Relaxed structures from a DFT study of the aqueous cleavage of the Ga-O bond of Ga(OH)2(H2O)-OSn(OH)3 (a cluster model of an oxide of In, Ga, Zn or Sn, such as IGZO or ITO) by oxalic acid; 3 further explicit waters

They can include metastable forms and fragments. Learned potentials proposed many of the starting structures.

The reactants' complex (2 C, 1 Ga, 15 H, 14 O and 1 Sn atoms, singlet), relaxed in B3LYP-D4 in a continuum of water:
33
pbc="F F F"
O 2.267 2.367 -0.363
Sn 0.164 2.011 -0.802
O -0.486 3.582 0.25
O 0.178 3.057 -2.502
O 0.245 0.796 0.92
Ga 1.637 -0.465 1.333
O 1.932 -1.397 -0.246
O 0.96 -1.395 2.764
O 3.089 0.686 1.42
O -1.289 -2.606 2.875
C -2.213 -2.57 1.944
O -3.245 -3.219 2.04
C -1.991 -1.673 0.712
O -2.18 -0.434 0.903
O -1.688 -2.243 -0.353
O -1.849 1.218 -1.109
O -1.364 -0.899 -2.684
O 0.893 0.279 -1.913
H 2.85 2.352 -1.142
H -0.429 -2.065 2.717
H 0.515 2.527 -3.241
H 2.692 1.76 0.351
H -2.093 0.582 -0.357
H -1.892 0.638 -1.91
H 3.183 1.114 2.285
H -0.575 3.356 1.189
H 1.586 -2.043 3.123
H 0.147 -0.208 -2.365
H -0.642 0.411 1.117
H -1.527 -1.47 -1.885
H -1.63 -1.406 -3.466
H 1.416 -2.217 -0.288
H 1.341 -0.425 -1.319

The products' complex (2 C, 1 Ga, 15 H, 14 O and 1 Sn atoms, singlet), relaxed in B3LYP-D4 in a continuum of water:
33
pbc="F F F"
O 0.091 -1.679 0.771
Sn 1.896 -1.03 0.21
O 2.308 -0.476 2.321
O 1.572 -1.314 -1.781
O 2.262 0.897 -0.21
Ga -1.232 1.268 -1.717
O -1.88 2.49 -2.916
O -0.789 -0.49 -2.39
O 0.66 1.926 -1.969
O -1.648 1.026 2.207
C -1.754 1.056 0.981
O -0.859 1.511 0.177
C -3.039 0.518 0.276
O -3.975 0.083 0.942
O -2.984 0.589 -1.005
O 0.892 1.528 3.09
O -1.811 -2.45 -0.979
O 3.405 -2.321 0.298
H -0.136 -1.413 1.677
H 0.18 -0.775 -2.225
H 1.655 -2.244 -2.046
H 2.295 1.469 0.575
H 0.86 1.646 4.051
H 1.323 1.535 -1.308
H 1.031 1.806 -2.858
H 1.74 0.301 2.672
H -1.321 -1.219 -1.938
H 2.212 -1.208 2.954
H -0.047 1.389 2.804
H -2.697 -2.295 -0.616
H -1.182 -2.222 -0.247
H -2.845 2.44 -2.979
H 3.814 -2.345 1.179

An intermediate (2 C, 1 Ga, 15 H, 14 O and 1 Sn atoms, singlet), relaxed in B3LYP-D4 in a continuum of water:
33
pbc="F F F"
O -3.063 2.032 2.102
Sn -1.453 0.936 1.514
O -1.949 -0.574 2.782
O 0.053 1.763 2.638
O 0.055 -0.415 0.827
Ga 0.925 -0.74 -0.86
O 1.108 -2.738 -0.283
O 2.752 -0.368 -0.125
O 0.874 1.186 -1.4
O -0.839 -1.13 -1.708
C -0.772 -1.516 -2.94
O -1.726 -1.778 -3.661
C 0.696 -1.631 -3.475
O 0.905 -2.003 -4.625
O 1.602 -1.306 -2.616
O -1.027 2.171 -0.09
O 2.516 1.553 1.598
O -2.71 -0.145 -0.051
H -3.098 2.872 1.619
H 3.187 -1.131 0.288
H -0.162 2.663 2.926
H 1.821 -3.235 -0.721
H -1.807 2.303 -0.652
H 0.082 1.662 -0.923
H 0.759 1.314 -2.355
H -2.604 -0.261 3.426
H 2.702 0.365 0.585
H -3.247 -0.854 0.339
H 0.625 -0.666 1.57
H 3.122 1.507 2.353
H 1.599 1.633 1.993
H 1.215 -2.893 0.671
H -2.141 -0.576 -0.745

An intermediate (2 C, 1 Ga, 15 H, 14 O and 1 Sn atoms, singlet), relaxed in B3LYP-D4 in a continuum of water:
33
pbc="F F F"
O 2.032 1.708 0.348
Sn 0.581 0.78 1.44
O 1.708 -0.041 2.894
O 0.032 2.404 2.526
O 0.859 -0.918 0.174
Ga 1.221 -1.25 -1.684
O 2.437 0.371 -1.772
O 0.004 -0.21 -2.84
O 2.585 -2.305 -2.3
O -2.037 -0.566 -1.309
C -1.987 -1.673 -0.688
O -2.371 -1.866 0.485
C -1.353 -2.866 -1.432
O -2.025 -3.88 -1.631
O -0.123 -2.728 -1.793
O -1.159 -0.333 2.257
O -2.286 3.172 1.398
O -0.899 1.418 -0.001
H 1.839 2.649 0.209
H -0.912 -0.266 -2.414
H 0.162 2.255 3.476
H 2.335 0.982 -0.952
H -1.685 -0.88 1.597
H -0.907 -0.937 2.976
H 2.282 -3.215 -2.431
H 2.145 -0.85 2.588
H 0.235 0.731 -2.927
H -1.545 2.08 0.39
H 0.629 -1.738 0.641
H -2.248 4.082 1.065
H -1.5 3.073 1.994
H 3.374 0.125 -1.832
H -1.425 0.694 -0.451
